Relaxed point defects in AlLiV4Mg4O10 (P-1)

Each is one defect in a periodic cell, named by the atoms that it adds and removes. Nearby atoms may have rearranged, and its site needn't be the most stable one. Unless it was free, the lattice is the bulk crystal's, which may come from another functional.

One V vacancy (Al5Li5Mg20O50V19, net moment 1 μB), relaxed in r2SCAN+U:
99
Lattice="-6.9631 -2.92 -7.2241 3.4554 10.0642 0.0875 11.2545 12.1527 -7.062" pbc="T T T"
O 6.956 17.548 -13.829
V 5.986 15.596 -13.48
O 5.043 13.724 -13.233
Mg 4.258 11.831 -12.773
O 3.506 9.896 -12.664
Mg 2.589 8.145 -12.08
Mg 6.92 13.16 -12.023
O 1.624 6.362 -11.779
O 6.012 11.351 -11.819
V 5.195 9.426 -11.391
V 4.313 14.448 -11.354
O 3.38 12.554 -11.027
O 7.742 17.555 -10.947
Li 2.563 10.722 -10.69
Li 7.761 10.753 -10.619
Li 6.964 15.735 -10.422
O 1.725 8.826 -10.338
O 6.085 13.905 -10.274
O 10.381 18.834 -10.227
V 0.8 6.947 -10.037
V 5.142 11.977 -9.961
V 9.457 16.969 -9.876
O 0.025 5.042 -9.6
O 8.74 15.15 -9.593
O 4.336 10.033 -9.549
Mg -0.916 3.228 -9.39
Mg 3.452 8.196 -9.269
Mg 7.762 13.366 -9.211
O 2.344 6.511 -8.844
O 1.615 11.51 -8.707
O 6.841 11.477 -8.708
O 11.152 16.523 -8.655
Mg 0.863 9.582 -8.596
Mg 6.087 9.58 -8.573
Mg 5.26 14.623 -8.506
Mg 10.358 14.625 -8.475
O 0.041 7.69 -8.227
O 4.403 12.722 -8.068
O 9.643 12.721 -8.073
O 8.815 17.767 -8.124
V -0.892 5.812 -7.855
V 3.447 10.837 -7.813
V 8.66 10.842 -7.784
O -1.847 3.863 -7.512
O 2.477 8.871 -7.487
O 6.791 13.825 -7.402
O 11.168 18.937 -7.353
Al -2.633 2.106 -7.182
Al 1.783 7.098 -7.125
Al 6.038 12.163 -7.075
Al 11.247 12.162 -7.059
Al 10.303 17.132 -7.041
O -3.409 0.351 -6.841
O 0.926 5.382 -6.789
O 5.261 10.412 -6.728
O 9.667 15.412 -6.641
V -0.046 3.434 -6.419
V 4.298 8.425 -6.443
V -0.915 8.456 -6.429
V 8.622 13.501 -6.356
O -1.906 6.581 -6.134
O 3.288 6.615 -6.091
O 2.427 11.609 -6.104
O 7.644 11.583 -6.055
Mg -2.684 4.696 -5.669
Mg 2.607 4.71 -5.737
O -3.417 2.771 -5.575
Mg 1.664 9.715 -5.63
Mg 6.872 9.704 -5.647
O 0.898 7.798 -5.547
O 6.116 7.794 -5.515
O 5.227 12.82 -5.438
Mg 0.019 6.03 -4.934
Mg 4.333 11.043 -4.876
Mg 8.629 16.068 -4.927
O 3.422 9.258 -4.682
O -0.966 4.265 -4.633
O 7.738 14.284 -4.604
V -1.705 2.289 -4.304
V 2.595 7.33 -4.238
V 6.94 12.365 -4.186
O -2.657 0.4 -3.957
O 1.668 5.408 -3.917
O 6.053 10.41 -3.813
Li 0.912 3.549 -3.568
Li 5.155 8.561 -3.555
O 0.042 1.719 -3.216
O 4.368 6.761 -3.171
V 3.427 4.85 -2.853
V 2.552 9.873 -2.812
O 1.737 7.94 -2.37
O 6.082 12.976 -2.337
Mg 0.841 6.141 -2.147
Mg 5.14 11.191 -2.088
O 4.236 9.394 -1.514
Mg 3.488 7.474 -1.419
O 2.713 5.597 -0.935
V 1.737 3.708 -0.676
O 0.784 1.745 -0.346
